Relaxed point defects in SrPr4Sn15 (P4/mmm)

Each is one defect in a periodic cell, named by the atoms that it adds and removes. Nearby atoms may have rearranged, and its site needn't be the most stable one. Unless it was free, the lattice is the bulk crystal's, which may come from another functional.

One interstitial Br atom (BrPr16Sn60Sr4), relaxed in r2SCAN with the lattice free:
81
Lattice="9.5501 0 -0.0001 0 9.5501 0.0003 -14.3248 -14.3259 24.8297" pbc="T T T"
Sn 2.377 0.142 2.542
Sn 7.152 0.664 2.524
Sn 0.12 2.399 2.542
Sn 4.634 2.399 2.542
Sn 7.152 4.134 2.524
Sn 2.377 4.656 2.542
Sn 0.642 7.174 2.524
Sn 4.112 7.174 2.524
Sn 7.152 7.174 3.165
Sn 2.377 -2.376 5.108
Sn -2.398 2.399 5.108
Sn 2.377 2.399 5.117
Pr -0.002 0.02 5.24
Pr 4.756 0.02 5.24
Pr -0.002 4.778 5.24
Pr 4.756 4.778 5.24
Sn -2.398 -2.376 6.001
Sn 2.377 0.09 7.615
Sn 0.069 2.399 7.615
Sn 4.685 2.399 7.615
Sn 2.377 4.707 7.615
Sn 0.141 -2.376 7.674
Sn 4.613 -2.376 7.674
Sn -2.398 0.163 7.674
Sn -2.398 4.635 7.674
Sn 2.377 2.399 9.946
Pr -4.781 -4.76 10.029
Pr -0.015 -4.76 10.029
Sn -2.398 -2.376 9.974
Pr -4.781 0.007 10.029
Pr -0.015 0.007 10.029
Sn 2.377 -2.376 10.167
Sn -2.398 2.399 10.167
Sn -4.77 -7.152 12.41
Sn -0.026 -7.152 12.41
Sn -2.398 -4.767 12.42
Sn 2.377 -4.749 12.41
Sn -4.789 -2.377 12.42
Sn -0.008 -2.377 12.42
Sn -2.398 0.014 12.42
Sn 2.377 -0.004 12.41
Sn -2.398 -7.152 14.697
Sn -7.173 -2.377 14.697
Sn -7.173 -7.152 14.804
Pr -4.795 -4.774 14.799
Pr -0.001 -4.774 14.799
Pr -4.795 0.021 14.799
Pr -0.001 0.021 14.799
Sn -2.398 -2.377 14.878
Sn -7.173 -9.501 17.185
Sn -2.398 -9.547 17.161
Sn -9.522 -7.152 17.185
Sn -4.824 -7.152 17.185
Sn -7.173 -4.803 17.185
Sn -2.398 -4.756 17.161
Sn -9.568 -2.377 17.161
Sn -4.778 -2.377 17.161
Sn -2.398 -2.377 19.396
Pr -9.579 -9.558 19.548
Pr -4.767 -9.558 19.548
Sn -7.173 -7.152 19.529
Pr -9.579 -4.746 19.548
Pr -4.767 -4.746 19.548
Sn -2.398 -7.152 19.622
Sn -7.173 -2.377 19.622
Sn -7.173 -9.609 21.92
Sn -9.63 -7.152 21.92
Sn -4.716 -7.152 21.92
Sn -7.173 -4.695 21.92
Sn -9.606 -11.927 22.068
Sn -4.74 -11.927 22.068
Sn -11.948 -9.585 22.068
Sn -11.948 -4.719 22.068
Sn -7.173 -11.927 24.044
Sn -11.948 -7.152 24.044
Sn -11.948 -11.927 24.46
Sr -9.432 -9.411 24.693
Sr -4.914 -9.411 24.693
Br -7.173 -7.152 24.747
Sr -9.432 -4.893 24.693
Sr -4.914 -4.893 24.693
